Relaxed point defects in CoRh3Al10 (P63/mmc)

Each is one defect in a periodic cell, named by the atoms that it adds and removes. Nearby atoms may have rearranged, and its site needn't be the most stable one. Unless it was free, the lattice is the bulk crystal's, which may come from another functional.

One Co vacancy (Al60Co5Rh18), relaxed in r2SCAN:
83
Lattice="7.8024 0 -7.7689 -3.9012 6.7571 -7.7689 3.9012 6.7571 7.7689" pbc="T T T"
Al 3.903 6.781 -11.651
Al 6.152 3.552 -9.686
Rh 2.385 5.882 -9.711
Rh 5.417 5.884 -9.712
Al 0 6.418 -9.711
Rh 3.903 8.506 -9.71
Al 5.551 10.31 -9.736
Al 3.905 4.1 -8.248
Al 1.605 8.091 -8.245
Al 6.202 8.09 -8.247
Al 3.923 6.747 -7.771
Al 7.802 2.785 -7.298
Al -1.604 5.429 -7.288
Al 1.603 5.432 -7.288
Al 6.314 5.365 -7.298
Al 3.901 9.414 -7.289
Al 5.501 12.185 -7.289
Rh 6.304 0.915 -5.826
Al 2.246 3.214 -5.827
Al 5.46 3.152 -5.827
Co 0 4.505 -5.828
Rh 3.945 5.002 -5.827
Al -0.005 7.095 -5.827
Al 7.802 7.21 -5.827
Rh 2.396 7.626 -5.827
Rh 5.443 7.597 -5.826
Rh -2.403 7.672 -5.827
Al 1.656 9.971 -5.826
Al 6.142 9.962 -5.826
Co 3.901 11.262 -5.826
Rh 7.802 11.776 -5.827
Al 0 2.657 -4.364
Al 7.803 2.785 -4.355
Al -1.6 5.428 -4.364
Al 1.6 5.429 -4.364
Al 6.313 5.364 -4.355
Al 9.291 5.365 -4.355
Al 3.9 9.41 -4.365
Al 2.299 12.189 -4.365
Al 5.505 12.186 -4.365
Al 3.921 6.744 -3.883
Al 2.296 1.334 -3.409
Al 5.503 1.332 -3.405
Al 3.898 4.098 -3.407
Al -1.597 8.084 -3.407
Al 1.598 8.079 -3.409
Al 6.204 8.082 -3.405
Al 9.402 8.09 -3.407
Al -0.004 10.857 -3.405
Al 7.809 10.859 -3.409
Al 6.153 3.552 -1.967
Al 7.802 6.41 -1.967
Rh -0.002 1.749 -1.943
Co 3.901 2.259 -1.942
Al 1.65 3.552 -1.917
Rh 2.387 5.881 -1.943
Rh 5.415 5.881 -1.941
Rh 10.188 5.884 -1.941
Al 0 6.41 -1.917
Rh 3.901 8.507 -1.942
Co -0.005 9.006 -1.942
Co 7.808 9.006 -1.942
Al 2.245 10.305 -1.942
Al 5.558 10.305 -1.942
Rh 1.516 12.639 -1.942
Al 2.299 1.332 -0.48
Al 3.905 4.098 -0.478
Al 1.598 8.082 -0.48
Al 6.204 8.079 -0.476
Al 9.399 8.084 -0.478
Al -0.007 10.859 -0.476
Al -0.002 0.024 -0.002
Al 3.881 6.744 -0.002
Al 1.489 5.364 0.471
Al 6.203 5.429 0.48
Al 3.903 9.41 0.481
Al 2.343 3.152 1.942
Rh 3.858 5.002 1.943
Al 7.808 7.095 1.942
Rh 2.359 7.597 1.942
Rh 5.407 7.626 1.942
Al 1.661 9.962 1.942
Al 3.88 6.747 3.886
